Relaxed structures: WSe2 on HfS3

In the stack, the two sheets are strained by up to about 3% to share a cell.

The stack (Hf16S48Se30W15), relaxed in r2SCAN+rVV10:
109
Lattice="10.0665 0 0 -5.0332 14.3336 0 0 0 26.6675" pbc="T T F"
S 2.165 0.896 6.989
S 4.236 0.896 6.992
S 7.198 0.896 6.99
S 9.269 0.896 6.992
S -0.798 4.479 6.991
S 2.165 4.478 6.992
S 4.235 4.479 6.991
S 7.198 4.478 6.991
S -0.792 8.063 6.996
S 2.171 8.064 6.985
S 4.241 8.062 6.996
S 7.204 8.064 6.985
S -2.863 11.646 6.988
S -0.792 11.646 6.995
S 2.17 11.646 6.988
S 4.241 11.646 6.995
Hf 3.201 2.687 8.547
Hf 8.234 2.687 8.547
Hf -1.833 6.271 8.545
Hf 3.2 6.271 8.546
Hf -1.833 9.854 8.547
Hf 3.2 9.854 8.546
Hf -1.833 13.438 8.547
Hf 3.2 13.438 8.548
S 0.686 2.685 9.468
S 5.719 2.688 9.468
S 0.682 6.271 9.466
S 5.717 6.269 9.468
S 0.683 9.854 9.468
S 5.713 9.853 9.466
S -4.348 13.439 9.47
S 0.684 13.436 9.469
S 3.199 0.897 10.408
S 8.234 0.897 10.406
S 3.201 4.479 10.404
S 8.233 4.48 10.406
S -1.835 8.061 10.405
S 3.198 8.063 10.405
S -1.834 11.647 10.406
S 3.198 11.645 10.407
Hf 0.683 0.897 11.332
Hf 5.713 0.897 11.324
Hf 0.68 4.476 11.323
Hf 5.717 4.477 11.329
Hf 0.683 8.062 11.325
Hf 5.715 8.06 11.324
Hf 0.683 11.647 11.329
Hf 5.714 11.648 11.324
S -0.359 2.685 12.883
S 1.71 2.693 12.894
S 4.676 2.685 12.885
S 6.745 2.679 12.887
S -0.348 6.267 12.881
S 1.721 6.262 12.861
S 4.675 6.266 12.874
S 6.745 6.271 12.898
S -3.308 9.857 12.855
S -0.357 9.854 12.873
S 1.713 9.854 12.898
S 4.689 9.855 12.882
S -3.323 13.435 12.897
S -0.353 13.44 12.884
S 4.673 13.441 12.879
S 1.718 13.451 12.873
Se 1.987 1.123 16.333
Se 5.345 1.121 16.332
Se 8.698 1.122 16.331
Se 0.311 3.997 16.335
Se 3.664 3.997 16.333
Se 7.021 3.999 16.336
Se -1.371 6.864 16.345
Se 1.987 6.866 16.348
Se 5.345 6.864 16.348
Se -1.371 12.583 16.342
Se 1.988 12.584 16.346
Se 5.345 12.583 16.345
Se -3.044 9.722 16.355
Se 0.313 9.721 16.355
Se 3.662 9.721 16.351
W 0.309 0.174 17.993
W 3.665 0.172 17.992
W 7.022 0.173 17.994
W 1.989 3.041 17.991
W 5.343 3.041 17.99
W 8.699 3.04 17.989
W 0.308 5.911 18
W 3.664 5.909 17.999
W 7.021 5.911 18.002
W -1.367 8.772 18.008
W 1.99 8.774 18.011
W 5.342 8.775 18.008
W -3.045 11.64 18.005
W 0.308 11.64 18.004
W 3.664 11.638 18.003
Se 1.988 1.125 19.65
Se 5.343 1.125 19.649
Se 0.31 3.988 19.649
Se 7.021 3.988 19.65
Se 8.699 1.126 19.651
Se 3.666 3.988 19.651
Se -1.368 6.856 19.662
Se 1.987 6.855 19.661
Se 5.342 6.856 19.66
Se -3.045 9.725 19.665
Se 0.31 9.726 19.665
Se 3.666 9.726 19.666
Se -1.368 12.595 19.658
Se 1.987 12.593 19.657
Se 5.342 12.594 19.657
